Relaxed crystal structures

Bi7Te10I (P3m1), relaxed in r2SCAN+rVV10:
{"group": "P3m1", "cell": {"a": 4.389, "c": 38.432}, "sites": [["Te", "1a", 0, 0, 0], ["Bi", "1b", "1/3", "2/3", 0.0444], ["Te", "1c", "2/3", "1/3", 0.0978], ["Bi", "1a", 0, 0, 0.1508], ["Te", "1b", "1/3", "2/3", 0.1955], ["Te", "1c", "2/3", "1/3", 0.2723], ["Bi", "1a", 0, 0, 0.3169], ["Te", "1b", "1/3", "2/3", 0.3703], ["Bi", "1c", "2/3", "1/3", 0.4232], ["Te", "1a", 0, 0, 0.4679], ["Te", "1b", "1/3", "2/3", 0.5448], ["Bi", "1c", "2/3", "1/3", 0.5894], ["Te", "1a", 0, 0, 0.6428], ["Bi", "1b", "1/3", "2/3", 0.6957], ["Te", "1c", "2/3", "1/3", 0.7404], ["Te", "1a", 0, 0, 0.819], ["Bi", "1b", "1/3", "2/3", 0.863], ["I", "1c", "2/3", "1/3", 0.9169]]}

Bi7Te10I (P3m1), relaxed in rev-vdW-DF2:
{"group": "P3m1", "cell": {"a": 4.416, "c": 37.748}, "sites": [["Te", "1a", 0, 0, 0], ["Bi", "1b", "1/3", "2/3", 0.0456], ["Te", "1c", "2/3", "1/3", 0.1002], ["Bi", "1a", 0, 0, 0.1541], ["Te", "1b", "1/3", "2/3", 0.2002], ["Te", "1c", "2/3", "1/3", 0.272], ["Bi", "1a", 0, 0, 0.318], ["Te", "1b", "1/3", "2/3", 0.3725], ["Bi", "1c", "2/3", "1/3", 0.4264], ["Te", "1a", 0, 0, 0.4725], ["Te", "1b", "1/3", "2/3", 0.5444], ["Bi", "1c", "2/3", "1/3", 0.5903], ["Te", "1a", 0, 0, 0.6447], ["Bi", "1b", "1/3", "2/3", 0.6986], ["Te", "1c", "2/3", "1/3", 0.7446], ["Te", "1a", 0, 0, 0.8186], ["Bi", "1b", "1/3", "2/3", 0.8639], ["I", "1c", "2/3", "1/3", 0.9191]]}

Bi6GeTe9I2 (P-3m1), relaxed in r2SCAN+rVV10:
{"group": "P-3m1", "cell": {"a": 4.37, "c": 38.441}, "sites": [["Ge", "1a", 0, 0, 0], ["I", "2d", "1/3", "2/3", 0.0438], ["Te", "2d", "2/3", "1/3", 0.1281], ["Bi", "2c", 0, 0, 0.1728], ["Te", "2d", "1/3", "2/3", 0.2262], ["Bi", "2d", "2/3", "1/3", 0.2795], ["Te", "2c", 0, 0, 0.3244], ["Te", "2d", "1/3", "2/3", 0.4018], ["Bi", "2d", "2/3", "1/3", 0.4467], ["Te", "1b", 0, 0, 0.5]]}

BiSbSe4 (Cm), relaxed in r2SCAN+rVV10:
{"group": "Cm", "cell": {"a": 16.558, "b": 4.112, "c": 12.121, "beta": 126.56}, "sites": [["Sb", "2a", 0.115, 0, 0.403], ["Bi", "2a", 0.8855, 0, 0.5924], ["Bi", "2a", 0.1869, 0, 0.0823], ["Sb", "2a", 0.8003, 0, 0.9121], ["Se", "2a", 0.1541, 0, 0.8341], ["Se", "2a", 0.836, 0, 0.1525], ["Se", "2a", 0.2861, 0, 0.6468], ["Se", "2a", 0.7047, 0, 0.3394], ["Se", "2a", 0.413, 0, 0.4439], ["Se", "2a", 0.5864, 0, 0.5433], ["Se", "2a", 0.4557, 0, 0.0548], ["Se", "2a", 0.5252, 0, 0.9307]]}

BiSbTe4 (Cm), relaxed in r2SCAN+rVV10:
{"group": "Cm", "cell": {"a": 18.209, "b": 4.372, "c": 13.204, "beta": 127.8}, "sites": [["Sb", "2a", 0.1212, 0, 0.4133], ["Bi", "2a", 0.8832, 0, 0.5918], ["Bi", "2a", 0.1926, 0, 0.0826], ["Sb", "2a", 0.804, 0, 0.9219], ["Te", "2a", 0.1564, 0, 0.8347], ["Te", "2a", 0.8434, 0, 0.1645], ["Te", "2a", 0.2951, 0, 0.6598], ["Te", "2a", 0.7019, 0, 0.3394], ["Te", "2a", 0.409, 0, 0.445], ["Te", "2a", 0.5955, 0, 0.5539], ["Te", "2a", 0.4592, 0, 0.066], ["Te", "2a", 0.532, 0, 0.9326]]}

BiSbTe2Se2 (Cm), relaxed in r2SCAN+rVV10:
{"group": "Cm", "cell": {"a": 17.757, "b": 4.253, "c": 12.524, "beta": 127.75}, "sites": [["Sb", "2a", 0.124, 0, 0.411], ["Bi", "2a", 0.8782, 0, 0.603], ["Bi", "2a", 0.1973, 0, 0.0922], ["Sb", "2a", 0.7957, 0, 0.9217], ["Se", "2a", 0.1606, 0, 0.8482], ["Se", "2a", 0.8349, 0, 0.159], ["Se", "2a", 0.2867, 0, 0.6532], ["Se", "2a", 0.7071, 0, 0.3526], ["Te", "2a", 0.4062, 0, 0.449], ["Te", "2a", 0.5954, 0, 0.5578], ["Te", "2a", 0.4561, 0, 0.0728], ["Te", "2a", 0.5307, 0, 0.933]]}

BiSbSe4 (C2/m), relaxed in r2SCAN+rVV10:
{"group": "C2/m", "cell": {"a": 16.527, "b": 4.117, "c": 12.122, "beta": 126.27}, "sites": [["Bi", "4i", 0.1139, 0, 0.4036], ["Sb", "4i", 0.1927, 0, 0.0821], ["Se", "4i", 0.1617, 0, 0.8443], ["Se", "4i", 0.2907, 0, 0.6565], ["Se", "4i", 0.4131, 0, 0.4478], ["Se", "4i", 0.4636, 0, 0.0604]]}

BiSbSe3S (Cm), relaxed in r2SCAN+rVV10:
{"group": "Cm", "cell": {"a": 16.389, "b": 4.083, "c": 11.937, "beta": 126.42}, "sites": [["Sb", "2a", 0.116, 0, 0.403], ["Bi", "2a", 0.8833, 0, 0.5944], ["Bi", "2a", 0.1886, 0, 0.0824], ["Sb", "2a", 0.7985, 0, 0.9105], ["Se", "2a", 0.1506, 0, 0.8283], ["S", "2a", 0.8268, 0, 0.1384], ["S", "2a", 0.2821, 0, 0.6347], ["Se", "2a", 0.7047, 0, 0.3354], ["Se", "2a", 0.4147, 0, 0.4457], ["Se", "2a", 0.5896, 0, 0.5467], ["Se", "2a", 0.454, 0, 0.057], ["Se", "2a", 0.5235, 0, 0.9301]]}

BiSb3I2 (C2/m), relaxed in r2SCAN+rVV10:
{"group": "C2/m", "cell": {"a": 14.615, "b": 4.316, "c": 14.793, "beta": 109.82}, "sites": [["Sb", "4i", 0.3033, 0, 0.9727], ["Sb", "4i", 0.4481, 0, 0.1595], ["Sb", "4i", 0.0671, 0, 0.128], ["Bi", "4i", 0.1981, 0, 0.3375], ["I", "4i", 0.8342, 0, 0.3038], ["I", "4i", 0.595, 0, 0.4221]]}

Bi2Sb2TeSe5S2 (Cm), relaxed in r2SCAN+rVV10:
{"group": "Cm", "cell": {"a": 16.714, "b": 4.115, "c": 12.265, "beta": 127.55}, "sites": [["Sb", "2a", 0.121, 0, 0.403], ["Bi", "2a", 0.8852, 0, 0.5943], ["Bi", "2a", 0.1929, 0, 0.0943], ["Sb", "2a", 0.8018, 0, 0.9281], ["Se", "2a", 0.1537, 0, 0.8442], ["S", "2a", 0.8311, 0, 0.1509], ["S", "2a", 0.2887, 0, 0.6347], ["Se", "2a", 0.708, 0, 0.339], ["Se", "2a", 0.4134, 0, 0.4498], ["Te", "2a", 0.6007, 0, 0.5623], ["Se", "2a", 0.4579, 0, 0.0674], ["Se", "2a", 0.527, 0, 0.9456]]}
